Relaxed surfaces of GaAlW3O12 (P213)

Miller indices refer to the conventional cell with roughly a = 10.4 Å. A slab's termination, or an adsorbate's site, needn't be the most stable one. Unless it was free, the lattice is the bulk crystal's, which may come from another functional.

A (100) slab (4 Al, 4 Ga, 48 O and 12 W atoms), relaxed in r2SCAN with the first 26 atoms held:
68
Lattice="10.4468 0 0 0 10.4468 0 0 0 25.9822" pbc="T T F"
O 7.437 7.82 10.933
O 8.106 0.174 11.089
O 7.102 2.643 11.515
Al 6.396 6.396 11.552
W 5.418 3.147 11.706
Ga 8.724 1.723 12.102
O 5.369 4.881 12.114
O 2.643 6.359 12.258
W 1.327 10.252 12.456
O 7.82 5.777 12.593
O 10.273 0.71 12.72
O 4.67 2.214 13.007
O 9.311 3.344 13.023
O 5.777 7.437 12.976
O 1.136 8.568 12.96
O 0.174 5.933 13.262
O 2.627 0.553 13.389
W 9.12 5.029 13.526
O 7.804 1.136 13.724
Ga 1.723 6.946 13.88
O 5.078 10.104 13.869
W 5.029 8.37 14.276
Al 4.05 1.173 14.43
O 3.344 7.867 14.467
O 2.341 5.398 14.893
O 3.009 2.596 15.049
O 6.666 6.104 6.995
O 9.74 2.421 7.612
O 4.783 3.993 7.825
W 5.644 5.59 8.259
O 0.62 0.018 8.385
O 4.295 6.707 8.464
O 7.775 9.381 8.54
O 1.933 2.611 8.65
W 0.313 1.788 8.808
Ga 3.468 3.485 8.955
Al 1.113 9.236 9.53
O 2.145 7.847 9.717
O 6.513 5.5 9.87
O 2.899 4.932 9.95
W 8.306 9.134 10.144
O 10.076 8.673 10.209
O 4.489 2.657 10.252
O 9.954 2.032 10.388
W 3.168 6.606 10.558
O 1.839 10.339 10.738
O 4.781 7.199 10.866
O 5.666 1.975 15.116
O 8.608 5.116 15.244
W 7.279 1.383 15.425
O 0.493 7.255 15.594
O 5.958 7.881 15.73
O 0.371 3.45 15.773
W 2.14 3.911 15.838
O 7.548 10.155 16.032
O 3.934 0.277 16.112
O 8.302 2.623 16.266
Al 9.334 4.012 16.452
Ga 6.978 8.708 17.027
W 10.134 7.012 17.175
O 8.513 7.834 17.332
O 2.672 4.158 17.443
O 6.152 1.484 17.518
O 9.827 5.241 17.597
W 4.803 0.366 17.723
O 5.664 9.216 18.157
O 0.707 7.644 18.37
O 3.78 0.881 18.988
